Relaxed structures: Cmcm ZrSi2(010) on P4/mmm TlAlF4(001)

2 cells of ZrSi2(010) on 2 of TlAlF4(001), with [10-1] along [110]; the film is strained by −1.1% and −1.6% in the plane and +1.2% along its normal. The learned potential PET-MAD placed the film on the substrate, for up to three pairs of terminations. DFT then relaxed up to 6 Å on each side of the interface, with the rest of the substrate held and the rest of the film rigid, and the same atoms of each slab alone.

The interface (6 Al, 24 F, 16 Si, 6 Tl and 8 Zr atoms), relaxed in r2SCAN+rVV10:
60
Lattice="3.623 3.623 0 -3.623 3.623 0 0 0 46.08" pbc="T T F"
Tl -3.619 3.625 6.928
F 1.804 1.823 7.817
F 1.816 5.413 7.818
F 0.002 1.495 9.591
Al -1.81 1.812 9.583
F -1.52 3.623 9.581
F 1.514 3.623 9.617
Al -1.81 5.435 9.582
F 0.002 5.756 9.574
F -1.814 1.827 11.349
F -1.799 5.423 11.349
Tl 0 0 12.719
Tl 0 3.623 12.719
F -1.812 1.812 14.078
F 1.811 1.812 14.078
Al -1.812 1.812 15.85
F 0 1.812 15.85
Al 1.811 1.812 15.85
F -1.812 3.623 15.85
F 1.812 3.623 15.85
F 0 5.434 15.85
F -1.812 1.812 17.622
F 1.811 1.812 17.622
Tl 0 0 18.982
Tl 0 3.623 18.982
F -1.811 1.812 20.342
F 1.806 1.814 20.341
F -0.001 1.634 22.108
Al -1.812 1.814 22.11
Al 1.81 1.814 22.11
F -1.653 3.626 22.074
F 1.652 3.626 22.076
F -0.001 5.616 22.102
F -1.815 1.817 23.918
F 1.812 1.814 23.917
Tl -0.001 3.626 24.451
Zr -1.815 1.817 26.48
Zr 1.808 1.818 26.48
Si -0.004 0.006 27.034
Si -0.004 3.629 27.261
Si -0.004 1.774 28.706
Si -0.004 5.485 28.706
Zr -1.796 3.629 29.593
Zr 1.788 3.629 29.593
Si -0.004 0.005 31.747
Si -1.817 1.818 31.745
Si 1.806 1.818 31.745
Si -0.003 3.628 31.747
Zr -0.006 1.817 33.9
Zr -0.005 5.441 33.9
Si -1.817 3.629 34.723
Si 1.806 3.629 34.723
Si -1.818 1.82 36.28
Si 1.805 1.82 36.28
Zr -0.005 0.007 37.047
Zr -0.006 3.63 37.047
Si -0.002 1.822 39.239
Si -1.819 3.628 39.239
Si 1.804 3.628 39.239
Si -0.002 5.445 39.239

The slab of P4/mmm TlAlF4(001) alone (6 Al, 24 F and 6 Tl atoms), relaxed in r2SCAN+rVV10:
36
Lattice="3.623 3.623 0 -3.623 3.623 0 0 0 32" pbc="T T F"
Tl -3.619 3.625 7.08
F 1.804 1.823 7.969
F 1.816 5.413 7.97
F 0.002 1.495 9.743
Al -1.81 1.812 9.735
F -1.52 3.623 9.733
Al -1.81 5.435 9.734
F 0.002 5.756 9.726
F 1.514 3.623 9.768
F -1.814 1.827 11.501
F -1.799 5.423 11.501
Tl 0 0 12.871
Tl 0 3.623 12.871
F -1.812 1.812 14.23
F 1.811 1.812 14.23
Al -1.812 1.812 16.002
F 0 1.812 16.002
Al 1.811 1.812 16.002
F -1.812 3.623 16.002
F 1.812 3.623 16.002
F 0 5.434 16.002
F -1.812 1.812 17.774
F 1.811 1.812 17.774
Tl 0 0 19.133
Tl 0 3.623 19.133
F -1.797 1.803 20.498
F 1.796 1.818 20.498
F 0 5.73 22.226
F 0.001 1.52 22.265
Al -1.811 1.813 22.263
Al 1.812 1.813 22.264
F -1.486 3.624 22.256
F 1.486 3.624 22.273
F -1.792 5.431 24.024
F 1.796 5.445 24.024
Tl 0.003 3.617 24.88

The strained slab of Cmcm ZrSi2(010) alone (16 Si and 8 Zr atoms), relaxed in r2SCAN+rVV10:
24
Lattice="3.623 3.623 0 -3.623 3.623 0 0 0 25.92" pbc="T T F"
Si -0.006 0.012 5.808
Zr -1.817 1.824 6.545
Zr 1.806 1.823 6.545
Si -0.005 3.635 7.335
Si -0.005 1.65 8.6
Si -0.005 5.62 8.6
Zr -1.732 3.635 9.615
Zr 1.722 3.635 9.615
Si -0.004 0.011 11.768
Si -1.817 1.824 11.765
Si 1.806 1.824 11.765
Si -0.004 3.634 11.768
Zr -0.006 1.823 13.92
Zr -0.006 5.446 13.92
Si -1.818 3.635 14.744
Si 1.805 3.635 14.744
Si -1.819 1.825 16.301
Si 1.804 1.825 16.301
Zr -0.006 0.013 17.067
Zr -0.006 3.636 17.067
Si -0.003 1.828 19.26
Si -1.82 3.633 19.259
Si 1.803 3.633 19.259
Si -0.003 5.451 19.26

The interface (6 Al, 24 F, 16 Si, 6 Tl and 8 Zr atoms), relaxed in r2SCAN+rVV10:
60
Lattice="3.623 3.623 0 -3.623 3.623 0 0 0 48" pbc="T T F"
Tl -3.619 3.625 7.237
F 1.804 1.823 8.126
F 1.816 5.413 8.127
F 0.002 1.495 9.9
Al -1.81 1.812 9.891
F -1.52 3.623 9.89
F 1.514 3.623 9.925
Al -1.81 5.435 9.891
F 0.002 5.756 9.883
F -1.814 1.827 11.658
F -1.799 5.423 11.657
Tl 0 0 13.027
Tl 0 3.623 13.027
F -1.812 1.812 14.387
F 1.811 1.812 14.387
Al -1.812 1.812 16.159
F 0 1.812 16.159
Al 1.811 1.812 16.159
F -1.812 3.623 16.159
F 1.812 3.623 16.159
F 0 5.434 16.159
F -1.812 1.812 17.931
F 1.811 1.812 17.931
Tl 0 0 19.29
Tl 0 3.623 19.29
F -1.788 5.426 20.671
F 1.78 5.425 20.671
F -0.003 1.508 22.389
F -1.498 3.61 22.429
F 1.49 3.61 22.432
Al -1.815 5.422 22.436
Al 1.808 5.422 22.436
F -0.003 5.71 22.455
F -1.787 1.798 24.197
F 1.779 1.797 24.198
Tl -0.005 3.619 25.009
Si 1.8 1.802 27.706
Si 1.801 5.425 27.723
Zr -0.011 3.614 28.276
Zr 3.612 3.613 28.298
Si -0.01 1.801 30.445
Si -1.823 3.614 30.444
Si 1.8 3.611 30.444
Si -0.013 5.425 30.446
Zr 1.8 1.801 32.604
Zr 1.8 5.424 32.604
Si -0.012 3.612 33.427
Si 3.611 3.613 33.427
Si -0.01 1.801 34.969
Si -0.01 5.424 34.969
Zr -1.822 3.613 35.794
Zr 1.801 3.613 35.794
Si 1.8 1.802 37.945
Si -0.01 3.614 37.949
Si 3.613 3.614 37.949
Si 1.8 5.425 37.945
Zr -0.013 1.8 40.069
Zr -0.013 5.423 40.069
Si -1.824 3.611 40.713
Si 1.799 3.611 40.713

The strained slab of Cmcm ZrSi2(010) alone (16 Si and 8 Zr atoms), relaxed in r2SCAN+rVV10:
24
Lattice="3.623 3.623 0 -3.623 3.623 0 0 0 26.88" pbc="T T F"
Si -1.83 5.413 6.844
Si 1.793 5.413 6.844
Zr -0.018 3.602 7.535
Zr -0.018 7.225 7.535
Si -0.018 1.79 9.68
Si -1.83 3.602 9.68
Si 1.793 3.602 9.68
Si -0.018 5.413 9.68
Zr -1.83 5.413 11.845
Zr 1.793 5.413 11.845
Si -0.018 3.602 12.668
Si -0.018 7.225 12.668
Si -0.016 1.79 14.21
Si -0.016 5.413 14.21
Zr -1.829 3.603 15.035
Zr 1.794 3.603 15.035
Si -0.016 3.603 17.19
Si -1.829 5.414 17.186
Si 1.794 5.414 17.186
Si -0.016 7.226 17.19
Zr -0.019 1.79 19.31
Zr -0.019 5.413 19.31
Si -1.83 3.601 19.954
Si 1.793 3.601 19.954

The interface (6 Al, 24 F, 16 Si, 6 Tl and 8 Zr atoms), relaxed in r2SCAN+rVV10:
60
Lattice="3.623 3.623 0 -3.623 3.623 0 0 0 48" pbc="T T F"
Tl -3.619 3.625 7.383
F 1.804 1.823 8.273
F 1.816 5.413 8.274
F 0.002 1.495 10.047
Al -1.81 1.812 10.038
F -1.52 3.623 10.037
Al -1.81 5.435 10.037
F 0.002 5.756 10.029
F 1.514 3.623 10.072
F -1.814 1.827 11.805
F -1.799 5.423 11.804
Tl 0 0 13.174
Tl 0 3.623 13.174
F -1.812 1.812 14.534
F 1.811 1.812 14.534
Al -1.812 1.812 16.306
F 0 1.812 16.306
Al 1.811 1.812 16.306
F -1.812 3.623 16.306
F 1.812 3.623 16.306
F 0 5.434 16.306
F -1.812 1.812 18.078
F 1.811 1.812 18.078
Tl 0 0 19.437
Tl 0 3.623 19.437
F -1.733 1.75 20.812
F 1.754 1.802 20.811
F -1.476 3.596 22.545
F 0.016 5.699 22.476
F 0.016 1.5 22.643
F 1.508 3.596 22.607
Al -1.794 5.407 22.575
Al 1.827 5.409 22.576
F -1.713 5.385 24.337
F 1.759 5.442 24.336
Tl 0.03 3.579 25.162
Si 0.302 1.263 27.924
Si 2.236 3.191 27.921
Si -1.636 3.192 27.962
Si 0.305 5.13 27.974
Zr 0.299 3.197 30.009
Zr 0.295 6.828 30.247
Si -1.51 5.01 30.864
Si 2.106 5.013 30.865
Si -1.512 3.198 32.447
Si 2.111 3.198 32.447
Zr 0.299 1.387 33.272
Zr 0.299 5.011 33.272
Si 0.298 3.199 35.425
Si -1.512 5.009 35.427
Si 2.111 5.009 35.427
Si 0.298 6.822 35.425
Zr -1.514 3.198 37.55
Zr 2.109 3.198 37.55
Si 0.297 1.387 38.479
Si 0.297 5.01 38.479
Si 0.295 3.202 40.178
Si 0.295 6.825 40.178
Zr -1.519 5.013 40.527
Zr 2.104 5.013 40.527

The strained slab of Cmcm ZrSi2(010) alone (16 Si and 8 Zr atoms), relaxed in r2SCAN+rVV10:
24
Lattice="3.623 3.623 0 -3.623 3.623 0 0 0 25.6" pbc="T T F"
Si 0.332 1.357 6.492
Si -1.479 3.166 6.473
Si 2.143 3.167 6.475
Si 0.331 4.979 6.492
Zr 0.331 3.166 8.711
Zr 0.331 6.789 8.71
Si -1.48 4.978 9.438
Si 2.143 4.977 9.438
Si -1.48 3.165 11.019
Si 2.143 3.165 11.019
Zr 0.331 1.354 11.844
Zr 0.331 4.977 11.844
Si 0.33 3.165 13.996
Si -1.48 4.976 13.998
Si 2.143 4.976 13.998
Si 0.33 6.788 13.996
Zr -1.482 3.165 16.121
Zr 2.141 3.165 16.121
Si 0.329 1.353 17.051
Si 0.33 4.976 17.051
Si 0.327 3.168 18.749
Si 0.327 6.791 18.749
Zr -1.486 4.98 19.098
Zr 2.137 4.98 19.098
